Relaxed structures: Fm-3m Ag(110) on R3m Sb2TeSe2(0001)

5 cells of Ag(110) on 4 of Sb2TeSe2(0001), with [001] along [1-210]; the film is strained by +0.8% and −1.3% in the plane and +0.2% along its normal. The learned potential PET-MAD placed the film on the substrate, for up to three pairs of terminations. DFT then relaxed up to 6 Å on each side of the interface, with the rest of the substrate held and the rest of the film rigid, and the same atoms of each slab alone.

The interface (Ag40Sb24Se24Te12), relaxed in r2SCAN+rVV10:
100
Lattice="4.1135 0 0 0 14.2495 0 0 0 53.76" pbc="T T F"
Se 0.005 2.375 7.246
Se 2.062 5.937 7.246
Se 0.005 9.499 7.246
Se 2.062 13.062 7.246
Sb 0.002 0 8.741
Sb 2.059 3.562 8.741
Sb 0.002 7.124 8.741
Sb 2.059 10.687 8.741
Se 2.062 1.19 10.572
Se 0.006 4.752 10.572
Se 2.062 8.315 10.572
Se 0.006 11.877 10.572
Sb 0 2.375 12.421
Sb 2.057 5.937 12.421
Sb 0 9.5 12.421
Sb 2.057 13.062 12.421
Te 0 0 14.19
Te 2.057 3.562 14.19
Te 0 7.125 14.19
Te 2.057 10.687 14.19
Se 2.057 1.188 17.178
Se 0 4.75 17.178
Se 2.057 8.312 17.178
Se 0 11.875 17.178
Sb 0 2.375 18.685
Sb 2.057 5.937 18.685
Sb 0 9.5 18.685
Sb 2.057 13.062 18.685
Se 0 0 20.492
Se 2.057 3.562 20.492
Se 0 7.125 20.492
Se 2.057 10.687 20.492
Sb 2.057 1.188 22.339
Sb 0 4.75 22.339
Sb 2.057 8.312 22.339
Sb 0 11.875 22.339
Te 0 2.375 24.109
Te 2.057 5.937 24.109
Te 0 9.5 24.109
Te 2.057 13.062 24.109
Se 0 0 27.097
Se 2.057 3.562 27.097
Se 0 7.125 27.097
Se 2.057 10.687 27.097
Sb 2.057 1.188 28.604
Sb 0 4.75 28.604
Sb 2.057 8.312 28.604
Sb 0 11.875 28.604
Se 0.003 2.389 30.451
Se 2.04 5.948 30.468
Se 0.01 9.48 30.468
Se 2.054 13.048 30.454
Sb 1.993 3.567 32.28
Sb 0.061 7.124 32.266
Sb 1.987 10.655 32.257
Sb 0.063 14.236 32.25
Te 2.09 1.189 34.074
Te 4.091 4.755 34.137
Te 2.063 8.298 34.133
Te 4.082 11.874 34.056
Ag 1.005 3.611 36.543
Ag 0.999 6.488 36.469
Ag 0.958 9.36 36.543
Ag 0.955 0.777 36.59
Ag 1.02 12.197 36.605
Ag 3.046 2.226 37.926
Ag 3.044 5.074 37.886
Ag 3.046 7.899 37.889
Ag 3.044 10.746 37.934
Ag 3.042 13.612 37.947
Ag 0.978 0.788 39.402
Ag 0.995 3.639 39.379
Ag 0.988 6.485 39.351
Ag 0.982 9.332 39.381
Ag 0.996 12.185 39.409
Ag 3.042 2.215 40.831
Ag 3.049 5.064 40.814
Ag 3.041 7.905 40.815
Ag 3.046 10.755 40.834
Ag 3.044 13.611 40.841
Ag 0.988 0.785 42.274
Ag 0.988 3.635 42.274
Ag 0.988 6.485 42.274
Ag 0.988 9.335 42.274
Ag 0.988 12.185 42.274
Ag 3.043 2.213 43.697
Ag 3.043 5.063 43.697
Ag 3.043 7.913 43.697
Ag 3.043 10.763 43.697
Ag 3.043 13.613 43.697
Ag 0.984 0.785 45.199
Ag 0.984 3.635 45.199
Ag 0.984 6.485 45.199
Ag 0.984 9.335 45.199
Ag 0.984 12.184 45.199
Ag 3.039 2.209 46.522
Ag 3.039 5.059 46.522
Ag 3.039 7.909 46.522
Ag 3.039 10.759 46.522
Ag 3.039 13.609 46.522

The strained slab of Fm-3m Ag(110) alone (Ag40), relaxed in r2SCAN+rVV10:
40
Lattice="4.1135 0 0 0 14.2495 0 0 0 23.04" pbc="T T F"
Ag 0.986 0.789 6.548
Ag 0.986 3.64 6.55
Ag 0.986 6.488 6.549
Ag 0.986 9.338 6.548
Ag 0.985 12.188 6.548
Ag 3.043 2.213 7.872
Ag 3.044 5.063 7.877
Ag 3.044 7.913 7.874
Ag 3.044 10.763 7.872
Ag 3.044 13.613 7.873
Ag 0.987 0.785 9.376
Ag 0.987 3.635 9.378
Ag 0.987 6.486 9.377
Ag 0.988 9.336 9.377
Ag 0.988 12.185 9.376
Ag 3.045 2.209 10.796
Ag 3.045 5.059 10.798
Ag 3.045 7.909 10.796
Ag 3.045 10.759 10.796
Ag 3.045 13.609 10.797
Ag 0.989 0.784 12.245
Ag 0.989 3.634 12.245
Ag 0.989 6.484 12.245
Ag 0.989 9.333 12.245
Ag 0.989 12.183 12.245
Ag 3.044 2.211 13.668
Ag 3.044 5.061 13.668
Ag 3.044 7.911 13.668
Ag 3.044 10.761 13.668
Ag 3.044 13.611 13.668
Ag 0.986 0.783 15.169
Ag 0.986 3.633 15.169
Ag 0.986 6.483 15.169
Ag 0.986 9.333 15.169
Ag 0.986 12.183 15.169
Ag 3.04 2.208 16.492
Ag 3.04 5.058 16.492
Ag 3.04 7.907 16.492
Ag 3.04 10.757 16.492
Ag 3.04 13.607 16.492
